Relaxed structures: Fm-3m RbCl(100) on P-421m AgYTe2(100)

3 cells of RbCl(100) on 2 of AgYTe2(100), with [011] along [001]; the film is strained by +2.5% and +0.0% in the plane and +0.0% along its normal. The learned potential PET-MAD placed the film on the substrate, for up to three pairs of terminations. DFT then relaxed up to 6 Å on each side of the interface, with the rest of the substrate held and the rest of the film rigid, and the same atoms of each slab alone.

The interface (14 Ag, 18 Cl, 18 Rb, 28 Te and 14 Y atoms), relaxed in r2SCAN+rVV10:
92
Lattice="4.6337 0 0 0 14.2488 0 0 0 57.6" pbc="T T F"
Te 3.522 2.335 6.544
Te 3.522 9.46 6.544
Y 1.193 3.375 8.136
Y 1.193 10.5 8.136
Ag 3.801 0.658 8.664
Ag 3.801 7.782 8.664
Te 3.512 5.102 9.479
Te 3.512 12.227 9.479
Te 1.296 1.523 10.437
Te 1.296 8.648 10.437
Ag 4.59 3.663 11.795
Y 3.659 7.074 11.794
Ag 4.59 10.788 11.795
Y 3.659 14.199 11.794
Te 1.324 5.682 13.222
Te 1.324 12.807 13.222
Te 3.31 2.12 13.9
Te 3.31 9.245 13.9
Ag 0 0 15.342
Y 0.937 3.562 15.342
Ag 0 7.124 15.342
Y 0.937 10.687 15.342
Te 3.31 5.004 16.784
Te 3.31 12.129 16.784
Te 1.324 1.442 17.462
Te 1.324 8.566 17.462
Y 3.696 0 18.904
Ag 0 3.562 18.904
Y 3.696 7.124 18.904
Ag 0 10.687 18.904
Te 1.324 5.682 20.347
Te 1.324 12.807 20.347
Te 3.31 2.12 21.025
Te 3.31 9.245 21.025
Ag 0 0 22.467
Y 0.937 3.562 22.467
Ag 0 7.124 22.467
Y 0.937 10.687 22.467
Te 3.31 5.004 23.909
Te 3.31 12.129 23.909
Te 1.324 1.442 24.587
Te 1.324 8.566 24.587
Y 3.672 0.046 26.015
Ag 4.578 3.451 26.046
Y 3.669 7.174 26.016
Ag 4.568 10.566 26.061
Te 1.295 5.586 27.367
Te 1.302 12.698 27.358
Te 3.477 2.03 28.351
Te 3.479 9.123 28.371
Ag 3.8 6.444 29.173
Ag 3.882 13.643 29.161
Y 1.172 3.757 29.697
Y 1.165 10.865 29.695
Te 3.499 11.985 31.247
Te 3.504 4.8 31.306
Cl 1.271 8.984 34.601
Rb 3.587 1.823 34.691
Cl 1.27 4.178 34.685
Rb 3.589 6.592 34.665
Cl 1.269 13.733 34.727
Rb 3.589 11.361 34.807
Cl 3.595 1.844 37.944
Rb 1.277 4.212 37.932
Cl 3.595 6.596 37.924
Rb 1.28 8.957 37.919
Cl 3.597 11.331 37.992
Rb 1.28 13.727 37.961
Rb 3.594 1.839 41.213
Cl 1.277 4.214 41.213
Rb 3.594 6.589 41.213
Cl 1.277 8.963 41.213
Rb 3.594 11.338 41.213
Cl 1.277 13.713 41.213
Cl 3.594 1.839 44.489
Rb 1.277 4.214 44.489
Cl 3.594 6.589 44.489
Rb 1.277 8.963 44.489
Cl 3.594 11.338 44.489
Rb 1.277 13.713 44.489
Rb 3.605 1.848 47.768
Cl 1.271 4.213 47.773
Rb 3.605 6.598 47.768
Cl 1.271 8.963 47.773
Rb 3.605 11.347 47.768
Cl 1.271 13.713 47.773
Cl 3.592 1.838 51.028
Rb 1.276 4.214 51.026
Cl 3.592 6.587 51.028
Rb 1.276 8.964 51.026
Cl 3.592 11.337 51.028
Rb 1.276 13.714 51.026

The strained slab of Fm-3m RbCl(100) alone (18 Cl and 18 Rb atoms), relaxed in r2SCAN+rVV10:
36
Lattice="4.6337 0 0 0 14.2488 0 0 0 30.24" pbc="T T F"
Cl 1.263 4.224 6.942
Cl 1.261 13.723 6.95
Rb 3.579 1.849 6.952
Rb 3.58 6.599 6.954
Cl 1.26 8.971 6.951
Rb 3.577 11.347 6.973
Cl 3.593 1.846 10.191
Rb 1.274 4.214 10.2
Cl 3.592 6.592 10.189
Rb 1.282 8.965 10.199
Cl 3.596 11.344 10.198
Rb 1.285 13.721 10.203
Rb 3.594 1.837 13.483
Cl 1.277 4.212 13.483
Rb 3.594 6.587 13.483
Cl 1.277 8.962 13.483
Rb 3.594 11.336 13.483
Cl 1.277 13.711 13.483
Cl 3.594 1.837 16.758
Rb 1.277 4.212 16.758
Cl 3.594 6.587 16.758
Rb 1.277 8.962 16.758
Cl 3.594 11.336 16.758
Rb 1.277 13.711 16.758
Rb 3.605 1.846 20.038
Cl 1.271 4.212 20.043
Rb 3.605 6.596 20.038
Cl 1.271 8.961 20.043
Rb 3.605 11.345 20.038
Cl 1.271 13.711 20.043
Cl 3.592 1.836 23.298
Rb 1.276 4.213 23.296
Cl 3.592 6.586 23.298
Rb 1.276 8.962 23.296
Cl 3.592 11.335 23.298
Rb 1.276 13.712 23.296
